Relaxed structures from a DFT study of interstitial H near the interface of amorphous Al2O3 on amorphous In3GaZn2O8

They can include metastable forms and reference structures, such as a clean host or a free molecule. Learned potentials proposed many of the starting structures, and made any amorphous part.

A periodic cell (Al52Ga10HIn30O158Zn20, charge -1), relaxed in r2SCAN:
271
Lattice="11 0 0 0 11 0 0 0 26.1985" pbc="T T T"
O 7.53 9.449 0.228
O 0.324 10.05 0.206
In 8.202 3.518 0.367
In 2.532 3.694 0.637
O 5.486 7.146 0.604
Zn 6.961 0.222 0.809
Zn 3.58 0.279 0.773
O 9.235 5.166 0.945
O 5.941 3.168 1.104
Ga 5.675 5.242 1.052
In 9.386 9.088 1.074
In 3.437 7.429 1.16
O 1.29 7.716 1.166
O 3.796 5.193 1.428
In 0.094 5.988 1.42
Zn 0.009 2.332 1.633
O 9.131 2.213 1.654
O 3.242 9.628 1.781
O 3.224 1.98 1.88
Zn 1.297 9.704 1.995
O 0.997 3.917 2.256
O 5.826 0.074 2.381
O 9.466 7.452 2.375
O 0.826 0.723 2.592
Zn 8.428 5.734 2.633
O 8.822 10.486 2.562
In 5.3 2.062 2.725
O 6.524 5.649 2.698
O 3.926 7.175 3.248
Ga 2.296 1.553 3.493
Zn 8.783 2.707 3.474
Zn 3.983 5.101 3.481
Ga 10.271 0.023 3.565
O 0.574 6.446 3.611
In 4.211 9.471 3.644
O 0.201 9.377 3.68
O 7.104 1.939 3.926
O 9.363 4.492 3.946
O 4.702 3.47 4.052
Ga 10.181 7.667 4.106
O 6.106 8.941 4.197
In 7.219 10.721 4.175
O 3.518 0.402 4.298
In 0.597 4.352 4.294
Zn 2.302 7.072 4.41
O 9.985 1.524 4.528
In 6.296 6.895 4.511
O 1.664 2.561 4.89
O 2.559 5.225 4.971
O 8.479 7.146 4.964
O 2.904 8.732 5.247
Zn 1.125 9.432 5.464
In 6.177 2.907 5.577
O 6.689 5.032 5.613
O 8.856 10.216 5.553
In 8.77 5.001 5.94
O 10.842 7.955 5.913
O 6.235 0.509 5.97
H 10.848 4.891 5.958
Zn 4.224 0.663 6.097
O 5.133 7.005 6.305
In 9.263 1.145 6.457
Zn 1.179 1.576 6.546
O 4.385 2.577 6.588
O 8.044 2.999 6.656
In 2.816 4.18 6.716
In 8.877 8.431 6.827
O 0.856 10.684 6.863
Zn 0.291 6.466 7.086
In 3.936 8.353 7.22
O 10.615 2.455 7.288
Zn 5.83 5.535 7.331
O 9.286 6.335 7.534
O 4.248 10.411 7.646
O 2.177 2.538 7.903
O 1.918 7.948 7.89
O 1.325 5.207 8.034
In 6.458 10.804 7.98
O 7.248 8.823 8.054
O 4.207 4.769 8.221
O 8.461 0.602 8.315
Ga 0.974 9.524 8.304
In 4.114 2.515 8.741
O 6.057 1.763 8.806
In 7.861 2.817 8.801
O 10.204 9.097 8.798
O 6.857 4.861 8.879
In 0.454 3.319 9.017
Zn 8.636 5.658 9.239
Zn 2.062 6.578 9.344
O 4.588 8.123 9.321
O 9.447 3.933 9.709
O 1.747 9.963 9.873
In 3.882 10.087 9.901
In 9.366 0.086 10.117
In 4.99 5.16 10.146
In 6.633 8.303 10.051
O 3.449 1.132 10.163
O 6.07 10.379 10.191
O 10.818 1.532 10.282
O 8.533 7.229 10.416
Ga 10.227 8.033 10.365
O 1.931 3.673 10.475
Zn 1.514 0.739 10.588
O 0.497 6.772 10.62
O 8.016 1.643 10.83
O 4.808 3.219 10.756
Zn 6.036 1.469 10.865
O 3.221 6.242 10.921
O 6.08 6.493 11.249
O 9.893 9.521 11.507
Ga 3.171 2.698 11.601
In 9.337 2.922 11.766
In 1.51 5.243 11.901
O 3.713 9.572 12.022
Zn 7.927 6.322 12.125
In 4.421 7.522 12.142
O 2.138 1.306 12.359
O 10.884 3.993 12.471
O 8.057 4.489 12.627
O 6.235 8.653 12.551
O 5.31 1.273 12.693
Zn 5.465 10.391 12.797
O 3.009 4.058 12.868
O 10.041 1.383 13.283
Ga 9.918 8.968 13.28
O 8.689 7.569 13.47
Ga 0.858 1.438 13.607
In 2.423 9.457 13.614
O 0.611 8.344 13.715
O 3.432 7.518 13.941
O 0.955 5.621 14.071
Ga 5.913 2.068 14.199
Al 10.968 4.198 14.195
O 5.737 3.913 14.261
Al 7.579 4.19 14.295
Zn 3.921 4.544 14.356
O 7.722 2.393 14.509
In 7.089 8.485 14.495
O 1.286 10.924 14.576
O 6.328 10.423 14.66
O 0.935 2.854 14.773
O 9.41 9.914 14.805
Al 0.754 7.075 14.945
O 9.476 4.461 15.135
In 9.178 1.059 15.199
O 7.305 5.691 15.359
O 3.063 9.371 15.688
Al 3.648 7.631 15.798
O 5.256 1.568 15.921
O 4.054 5.766 15.893
O 10.219 7.243 15.858
O 5.621 7.673 15.9
Al 8.966 5.987 15.995
O 1.937 6.898 16.21
Al 6.149 0.053 16.269
O 3.003 3.521 16.31
Al 9.755 8.95 16.286
Al 1.818 10.505 16.251
Al 5.777 5.844 16.373
Al 1.244 2.632 16.531
O 8.079 8.423 16.59
O 10.398 2.037 16.718
Al 2.374 5.193 16.675
O 7.836 0.37 16.776
O 2.074 1.119 16.868
Al 4.536 2.859 16.946
O 0.277 9.71 16.927
O 0.639 4.324 17.032
O 5.725 4.179 17.218
Al 9.773 3.595 17.334
O 5.491 9.842 17.374
Al 6.534 8.275 17.456
O 8.881 5.18 17.576
O 8.033 2.886 17.792
O 6.6 6.416 17.949
O 3.862 7.744 17.852
Al 7.25 4.447 18.108
O 2.584 10.242 18.211
Al 7.909 1.228 18.315
Al 4.085 9.396 18.328
O 4.201 2.025 18.444
O 2.533 5.311 18.435
Al 2.537 1.125 18.697
Al 0.821 9.621 18.661
O 1.424 2.578 18.767
Al 2.697 6.971 18.929
O 6.462 0.619 19.15
Al 1.08 4.383 19.051
O 10.19 3.503 19.151
O 1.31 8.004 19.153
O 6.808 8.564 19.221
O 10.133 9.104 19.268
O 9.308 0.892 19.354
O 0.019 5.771 19.437
O 0.774 0.216 19.537
Al 10.868 1.86 19.495
Al 7.182 6.832 19.673
O 7.466 4.75 19.861
Al 9.408 5.05 19.915
Al 10.637 7.451 19.9
Al 5.062 1.562 19.954
O 8.893 6.824 20.023
O 4.508 9.377 20.129
Al 6.355 10.013 20.267
Al 9.449 10.365 20.253
O 3.325 0.902 20.392
O 3.394 6.802 20.543
O 1.8 4.32 20.883
O 5.898 6.415 20.853
O 5.886 2.852 20.955
O 7.941 10.221 21.061
O 0.409 1.914 21.244
Al 6.106 4.657 21.3
Al 4.787 7.783 21.299
Al 0.924 0.203 21.446
O 5.542 0.383 21.366
O 2.049 9.834 21.531
Al 3.764 10.504 21.463
O 9.802 4.645 21.605
Al 2.902 5.507 21.624
O 0.112 7.447 21.619
O 10.383 10.414 21.727
O 6.13 8.799 21.961
Al 1.329 3.106 22.073
O 4.323 4.584 22.182
Al 6.473 1.691 22.29
Al 1.666 8.164 22.383
Al 0.065 5.763 22.509
O 3.58 8.27 22.591
Al 7.517 9.578 22.647
O 8.135 2.287 22.673
O 7.144 4.857 22.815
O 1.842 6.303 22.792
O 2.722 2.417 22.987
Al 8.786 4.098 22.956
O 0.589 4.044 23.326
O 3.948 10.918 23.274
O 0.982 0.429 23.415
Al 10.411 9.991 23.42
Al 4.101 3.409 23.494
O 8.938 8.893 23.458
O 6.984 0.077 23.555
O 5.544 2.393 23.666
O 9.758 5.885 23.746
Al 2.618 0.86 23.867
O 0.715 8.813 23.857
O 4.945 6.414 24.058
Al 8.511 1.499 24.247
Al 6.497 5.755 24.224
Al 4.078 7.878 24.225
Al 5.369 10.776 24.339
Al 9.186 7.373 24.415
O 9.797 0.309 24.558
O 9.305 3.341 24.581
O 7.489 7.111 24.837
O 5.323 9.076 24.812
Al 0.033 3.826 24.966
O 3.957 3.372 25.276
Al 0.502 0.581 25.354
O 2.763 8.017 25.369
O 2.32 0.578 25.541
O 7.411 1.765 25.626
Al 5.629 2.55 25.568
O 6.542 4.611 25.566
Al 0.976 8.395 25.629
O 5.133 0.74 25.81
O 10.217 7.764 25.78
Al 6.48 8.195 25.834
O 0.429 2.304 25.858
O 0.992 4.928 25.959

A periodic cell (Al52Ga10HIn30O158Zn20, charge -1), relaxed in r2SCAN:
271
Lattice="11 0 0 0 11 0 0 0 26.1985" pbc="T T T"
O 7.567 9.486 0.236
O 0.296 10.041 0.17
In 8.178 3.549 0.385
O 5.514 7.173 0.628
In 2.525 3.738 0.703
Zn 3.553 0.378 0.796
Zn 7.246 0.306 0.997
O 9.208 5.18 0.995
Ga 5.683 5.265 1.089
In 3.444 7.48 1.121
O 1.297 7.727 1.144
In 9.402 9.061 1.094
O 5.882 3.184 1.194
In 0.078 6.016 1.422
O 3.806 5.247 1.456
Zn 10.978 2.453 1.622
O 9.092 2.244 1.684
O 3.232 9.711 1.769
Zn 1.295 9.718 1.936
O 3.183 2.021 1.973
O 0.949 4.037 2.252
O 5.922 0.109 2.402
O 0.77 0.806 2.432
O 9.414 7.458 2.415
O 8.799 10.575 2.489
Zn 8.438 5.722 2.706
O 6.506 5.669 2.775
In 5.205 2.07 2.861
O 3.918 7.322 3.183
Ga 10.303 0.112 3.459
Zn 8.807 2.777 3.509
Zn 4.107 5.268 3.463
O 0.125 9.413 3.525
Ga 2.229 1.371 3.579
O 0.577 6.547 3.623
In 4.315 9.506 3.562
O 7.099 2.011 3.932
O 9.424 4.532 4.017
Ga 10.205 7.768 4.117
O 3.88 0.562 4.189
O 6.168 8.954 4.244
In 7.269 10.739 4.16
O 4.707 3.617 4.252
In 0.66 4.477 4.32
Zn 2.291 7.212 4.332
O 9.954 1.528 4.533
In 6.443 6.928 4.603
H 1.441 0.255 4.71
O 1.786 2.67 4.855
O 2.652 5.381 4.883
O 8.575 7.176 5.041
O 2.94 8.831 5.221
Zn 1.164 9.693 5.365
O 8.886 10.179 5.546
In 6.337 2.962 5.617
O 6.876 5.066 5.712
O 10.913 8.179 5.896
Zn 4.426 0.515 6.048
O 6.46 0.519 6.037
In 3.186 3.862 6.12
In 8.984 5.035 6.072
O 0.112 4.89 6.307
O 5.167 6.984 6.298
In 9.146 1.082 6.437
Zn 1.216 1.546 6.465
O 4.582 2.388 6.627
O 8.141 3.002 6.75
In 8.93 8.449 6.848
Zn 0.429 6.613 7.036
In 3.866 8.305 7.118
O 1.245 10.661 7.054
Zn 5.855 5.518 7.338
O 10.639 2.048 7.407
O 4.352 10.329 7.619
O 2.162 2.815 7.694
O 9.402 6.472 7.673
O 1.815 7.747 7.914
O 7.227 8.758 8.019
In 6.478 10.766 8.035
O 4.193 4.717 8.094
Ga 0.954 9.44 8.308
O 8.408 0.581 8.379
In 4.012 2.548 8.692
In 7.799 2.778 8.845
O 5.97 1.713 8.941
O 6.857 4.837 8.924
O 10.186 9.155 8.861
In 0.412 3.001 9.033
Zn 8.677 5.599 9.242
O 4.392 8.048 9.25
O 9.476 3.842 9.696
Zn 2.316 7.48 9.845
In 6.58 8.153 9.917
O 1.846 9.608 9.935
In 3.974 10.116 9.881
O 3.265 1.085 10.016
In 4.852 5.19 10.057
In 9.297 0.045 10.163
O 6.098 10.201 10.223
O 10.873 1.338 10.346
O 1.833 3.716 10.381
O 8.519 7.176 10.439
Ga 10.169 8.027 10.383
Zn 1.5 0.421 10.67
O 4.645 3.242 10.732
O 0.55 6.888 10.657
Zn 5.985 1.647 10.935
O 7.983 1.649 10.88
O 3.229 6.285 11.079
O 6.031 6.487 11.17
Ga 3.003 2.722 11.546
O 9.858 9.501 11.552
In 9.272 2.936 11.825
In 1.441 5.28 11.847
O 3.764 9.532 12.031
Zn 7.883 6.359 12.156
O 2.1 1.275 12.329
In 4.504 7.473 12.306
O 10.855 3.996 12.448
O 7.971 4.5 12.607
O 5.328 1.222 12.691
O 6.271 8.557 12.689
Zn 5.551 10.338 12.773
O 2.892 4.04 12.851
O 10.016 1.384 13.304
Ga 9.921 8.942 13.32
O 8.711 7.532 13.526
Ga 0.835 1.425 13.611
In 2.462 9.459 13.644
O 0.626 8.366 13.75
O 3.403 7.519 14.009
O 0.924 5.641 14.05
Ga 5.886 2.036 14.213
O 5.676 3.884 14.242
Al 10.961 4.206 14.176
Al 7.527 4.191 14.286
Zn 3.839 4.472 14.361
O 7.692 2.396 14.499
In 7.135 8.499 14.591
O 1.311 10.933 14.584
O 6.349 10.447 14.678
O 0.924 2.857 14.758
O 9.396 9.901 14.838
Al 0.748 7.077 14.963
O 9.444 4.475 15.057
In 9.14 1.057 15.218
O 7.27 5.682 15.356
O 3.063 9.378 15.725
O 5.229 1.559 15.937
O 4.035 5.754 15.897
O 10.206 7.239 15.879
Al 3.634 7.628 15.854
O 5.609 7.669 15.942
Al 8.958 5.962 15.96
O 1.917 6.889 16.238
Al 6.134 0.052 16.296
O 2.991 3.515 16.299
Al 9.756 8.943 16.329
Al 1.814 10.511 16.276
Al 5.754 5.839 16.387
Al 1.216 2.631 16.522
O 8.069 8.44 16.638
O 10.375 2.046 16.707
Al 2.36 5.186 16.694
O 7.817 0.38 16.803
O 2.047 1.129 16.891
O 0.275 9.714 16.946
Al 4.519 2.855 16.965
O 0.626 4.315 17.036
O 5.713 4.17 17.224
Al 9.756 3.578 17.383
O 5.48 9.838 17.397
O 8.864 5.16 17.542
Al 6.516 8.265 17.496
O 8.016 2.88 17.828
O 3.844 7.746 17.874
O 6.588 6.403 17.968
Al 7.237 4.45 18.121
O 2.574 10.249 18.229
Al 7.89 1.225 18.352
Al 4.072 9.401 18.355
O 4.182 2.028 18.466
O 2.525 5.304 18.452
Al 2.515 1.129 18.727
Al 0.814 9.627 18.686
O 1.407 2.582 18.8
Al 2.681 6.966 18.95
Al 1.076 4.38 19.084
O 6.44 0.615 19.175
O 10.172 3.499 19.18
O 1.296 8.002 19.16
O 6.789 8.553 19.253
O 10.121 9.108 19.279
O 9.3 0.889 19.375
O 0.005 5.764 19.442
Al 10.858 1.86 19.536
O 0.769 0.223 19.558
Al 7.17 6.817 19.698
O 7.459 4.756 19.875
Al 9.395 5.049 19.947
Al 10.626 7.449 19.906
Al 5.043 1.563 19.985
O 8.885 6.823 20.027
O 4.495 9.381 20.148
Al 6.339 10.009 20.304
Al 9.435 10.361 20.277
O 3.311 0.903 20.419
O 3.383 6.8 20.559
O 1.792 4.325 20.905
O 5.883 6.411 20.874
O 5.866 2.859 20.981
O 7.928 10.229 21.087
O 0.402 1.918 21.274
Al 6.079 4.659 21.342
Al 4.78 7.786 21.311
O 5.525 0.389 21.396
Al 0.918 0.205 21.477
O 2.036 9.83 21.539
Al 3.753 10.502 21.502
O 9.783 4.648 21.627
O 0.104 7.441 21.619
Al 2.892 5.513 21.653
O 10.375 10.415 21.742
O 6.123 8.806 21.975
Al 1.324 3.11 22.101
O 4.306 4.59 22.218
Al 6.445 1.704 22.333
Al 1.653 8.167 22.393
Al 0.052 5.77 22.526
O 3.578 8.287 22.595
O 8.11 2.307 22.701
Al 7.497 9.6 22.682
O 7.122 4.875 22.849
O 1.831 6.315 22.811
O 2.711 2.431 23.026
Al 8.763 4.116 22.982
O 0.571 4.06 23.334
O 3.934 10.922 23.31
O 0.975 0.422 23.426
Al 10.401 10.013 23.443
Al 4.084 3.428 23.549
O 8.924 8.915 23.484
O 6.965 0.106 23.581
O 5.531 2.42 23.711
O 9.74 5.899 23.752
Al 2.604 0.87 23.902
O 0.691 8.807 23.852
O 4.932 6.43 24.078
Al 4.094 7.913 24.227
Al 8.477 1.517 24.277
Al 6.482 5.772 24.266
Al 9.175 7.386 24.427
Al 5.356 10.81 24.399
O 9.777 0.341 24.563
O 9.276 3.376 24.605
O 5.339 9.097 24.829
O 7.483 7.128 24.859
Al 0.017 3.853 24.975
O 3.936 3.408 25.327
Al 0.468 0.611 25.383
O 2.765 8.062 25.352
O 2.274 0.623 25.571
Al 5.59 2.547 25.648
O 6.525 4.629 25.617
Al 0.966 8.396 25.614
O 7.397 1.776 25.68
O 5.066 0.79 25.825
O 10.22 7.735 25.793
O 0.376 2.334 25.859
Al 6.503 8.239 25.866
O 0.987 4.952 25.956

A periodic cell (Al52Ga10HIn30O158Zn20, net moment 1 μB), relaxed in r2SCAN:
271
Lattice="11 0 0 0 11 0 0 0 26.1985" pbc="T T T"
O 7.528 9.439 0.238
O 0.33 10.044 0.213
In 8.229 3.499 0.37
In 2.545 3.706 0.623
O 5.512 7.134 0.63
Zn 6.931 0.202 0.802
Zn 3.584 0.281 0.771
O 9.232 5.159 0.969
O 5.96 3.166 1.119
Ga 5.693 5.231 1.061
In 9.389 9.093 1.066
In 3.459 7.423 1.164
O 1.31 7.713 1.178
O 3.813 5.186 1.447
In 0.087 6.005 1.399
Zn 0.031 2.367 1.607
O 9.16 2.214 1.687
O 3.256 9.628 1.782
O 3.253 1.99 1.879
Zn 1.312 9.686 1.987
O 1.024 3.932 2.256
O 5.83 0.065 2.411
O 9.451 7.463 2.383
O 0.844 0.745 2.564
Zn 8.426 5.735 2.646
O 8.822 10.487 2.567
In 5.326 2.065 2.736
O 6.521 5.626 2.732
O 3.948 7.175 3.264
Ga 10.301 0.053 3.494
Ga 2.312 1.567 3.468
Zn 8.814 2.695 3.506
Zn 3.991 5.072 3.486
O 0.569 6.465 3.615
In 4.212 9.477 3.645
O 0.2 9.395 3.672
O 7.13 1.936 3.945
O 9.38 4.487 3.958
O 4.709 3.443 4.091
Ga 10.168 7.682 4.103
In 7.22 10.71 4.171
O 3.49 0.397 4.309
In 0.602 4.38 4.276
O 6.083 8.946 4.274
Zn 2.305 7.08 4.39
In 6.263 6.879 4.514
O 10.01 1.476 4.573
O 1.667 2.574 4.867
O 2.561 5.231 4.963
O 8.454 7.114 4.968
O 2.884 8.741 5.249
Zn 1.105 9.438 5.458
In 6.195 2.867 5.613
O 8.781 10.162 5.591
O 6.688 4.979 5.661
In 8.773 5.019 5.931
O 10.815 7.966 5.91
O 6.232 0.56 5.985
H 10.864 4.869 5.976
Zn 4.215 0.658 6.089
O 5.094 6.952 6.305
In 9.274 1.035 6.467
Zn 1.196 1.561 6.455
O 4.336 2.577 6.606
O 8.161 2.974 6.674
In 2.802 4.208 6.716
In 8.839 8.397 6.841
O 0.746 10.719 6.841
Zn 0.294 6.491 7.092
In 3.929 8.352 7.199
O 10.643 2.481 7.268
Zn 5.814 5.514 7.353
O 9.289 6.329 7.543
O 4.234 10.409 7.626
O 2.078 2.524 7.867
O 1.889 7.968 7.868
O 1.327 5.223 8.044
In 6.445 10.804 7.982
O 7.213 8.818 8.063
O 4.188 4.735 8.244
O 8.466 0.608 8.329
Ga 0.935 9.539 8.286
In 4.089 2.517 8.74
O 6.044 1.772 8.784
In 7.85 2.814 8.816
O 10.179 9.096 8.789
O 6.845 4.845 8.891
In 0.454 3.391 9.082
Zn 8.614 5.665 9.245
Zn 2.067 6.631 9.349
O 4.562 8.126 9.298
O 9.447 3.941 9.695
O 1.724 9.977 9.845
In 3.86 10.078 9.891
In 9.367 0.093 10.138
O 3.423 1.131 10.123
In 6.609 8.313 10.063
O 10.827 1.544 10.208
In 4.976 5.147 10.173
O 6.044 10.395 10.176
O 8.521 7.239 10.409
Ga 10.216 8.036 10.361
O 1.986 3.689 10.46
Zn 1.508 0.752 10.572
O 0.493 6.778 10.605
O 8.009 1.65 10.822
O 4.812 3.198 10.755
Zn 6.027 1.454 10.863
O 3.22 6.262 10.919
O 6.068 6.502 11.242
O 9.895 9.53 11.5
Ga 3.189 2.701 11.628
In 9.302 2.937 11.789
In 1.529 5.266 11.902
O 3.697 9.575 12.012
Zn 7.92 6.343 12.124
In 4.421 7.528 12.16
O 2.127 1.317 12.335
O 10.901 3.985 12.42
O 6.232 8.67 12.535
O 8.023 4.499 12.584
O 5.277 1.281 12.687
Zn 5.44 10.398 12.812
O 3.026 4.077 12.865
O 10.036 1.384 13.254
Ga 9.916 8.981 13.28
O 8.679 7.59 13.454
Ga 0.85 1.44 13.596
In 2.417 9.458 13.619
O 0.606 8.351 13.704
O 3.426 7.521 13.944
O 0.942 5.637 14.031
Al 10.965 4.208 14.149
Ga 5.905 2.077 14.19
O 5.733 3.921 14.243
Al 7.576 4.206 14.269
Zn 3.914 4.537 14.383
O 7.721 2.4 14.461
In 7.083 8.493 14.498
O 1.289 10.938 14.57
O 0.933 2.87 14.743
O 6.316 10.43 14.652
O 9.413 9.93 14.8
Al 0.746 7.079 14.934
O 9.454 4.492 15.03
In 9.163 1.069 15.187
O 7.296 5.709 15.334
O 3.054 9.374 15.685
O 10.206 7.249 15.839
Al 3.642 7.635 15.808
O 5.252 1.577 15.91
O 4.054 5.775 15.903
O 5.617 7.683 15.899
Al 8.968 5.973 15.956
O 1.927 6.891 16.197
Al 6.14 0.059 16.266
O 3.005 3.528 16.292
Al 9.752 8.957 16.283
Al 1.816 10.514 16.254
Al 5.781 5.854 16.37
Al 1.234 2.639 16.502
O 8.07 8.456 16.58
O 10.389 2.05 16.686
Al 2.369 5.195 16.681
O 7.825 0.385 16.766
O 2.063 1.133 16.865
Al 4.538 2.866 16.943
O 0.275 9.713 16.925
O 0.636 4.317 17.031
O 5.734 4.182 17.206
Al 9.775 3.576 17.377
O 5.486 9.848 17.373
O 8.882 5.159 17.529
Al 6.535 8.284 17.457
O 8.035 2.878 17.81
O 3.854 7.751 17.848
O 6.612 6.421 17.941
Al 7.257 4.447 18.101
O 2.583 10.25 18.203
Al 7.909 1.219 18.32
Al 4.082 9.402 18.333
O 4.203 2.031 18.439
O 2.533 5.311 18.438
Al 2.538 1.132 18.695
Al 0.82 9.619 18.661
O 1.421 2.575 18.787
Al 2.701 6.971 18.934
Al 1.09 4.378 19.067
O 6.462 0.612 19.154
O 10.187 3.495 19.174
O 1.313 8.003 19.154
O 6.811 8.566 19.222
O 10.136 9.098 19.268
O 9.314 0.884 19.353
O 0.02 5.761 19.444
O 0.776 0.208 19.549
Al 10.874 1.853 19.52
Al 7.189 6.833 19.67
O 7.476 4.753 19.855
Al 9.412 5.047 19.943
Al 10.644 7.446 19.904
Al 5.066 1.563 19.95
O 8.899 6.82 20.027
O 4.512 9.377 20.132
Al 6.361 10.012 20.273
Al 9.456 10.357 20.256
O 3.336 0.901 20.387
O 3.402 6.798 20.544
O 1.814 4.315 20.888
O 5.907 6.415 20.853
O 5.891 2.856 20.952
O 7.949 10.217 21.067
O 0.416 1.905 21.263
Al 6.112 4.66 21.3
Al 4.795 7.783 21.298
O 5.55 0.386 21.375
Al 0.929 0.192 21.455
O 2.062 9.832 21.544
Al 3.774 10.507 21.466
O 9.805 4.639 21.625
Al 2.913 5.506 21.63
O 0.124 7.439 21.622
O 10.389 10.402 21.734
O 6.134 8.8 21.968
Al 1.347 3.098 22.077
O 4.335 4.585 22.191
Al 6.475 1.698 22.284
Al 1.677 8.155 22.388
Al 0.078 5.757 22.52
O 3.59 8.256 22.597
O 8.14 2.272 22.678
Al 7.529 9.568 22.651
O 7.153 4.848 22.818
O 1.854 6.298 22.8
O 2.737 2.406 22.992
Al 8.786 4.071 22.962
O 0.609 4.039 23.326
O 3.96 10.909 23.282
O 0.987 0.417 23.428
Al 10.42 9.978 23.427
Al 4.112 3.404 23.497
O 8.947 8.88 23.469
O 7.007 0.067 23.573
O 5.556 2.386 23.673
O 9.79 5.876 23.772
Al 2.626 0.85 23.872
O 0.724 8.801 23.866
O 4.959 6.405 24.091
Al 8.492 1.453 24.244
Al 6.511 5.74 24.232
Al 4.088 7.869 24.229
Al 5.38 10.767 24.344
Al 9.203 7.361 24.426
O 9.801 0.293 24.567
O 9.31 3.336 24.588
O 7.506 7.093 24.849
O 5.333 9.067 24.822
Al 0.035 3.831 24.956
O 3.974 3.372 25.282
Al 0.506 0.58 25.352
O 2.778 8.01 25.38
O 2.325 0.577 25.548
O 7.423 1.754 25.642
Al 5.647 2.555 25.573
O 6.556 4.589 25.573
Al 0.991 8.389 25.632
O 5.148 0.734 25.821
O 0.439 2.307 25.849
O 10.233 7.748 25.8
Al 6.49 8.178 25.835
O 0.993 4.929 25.959
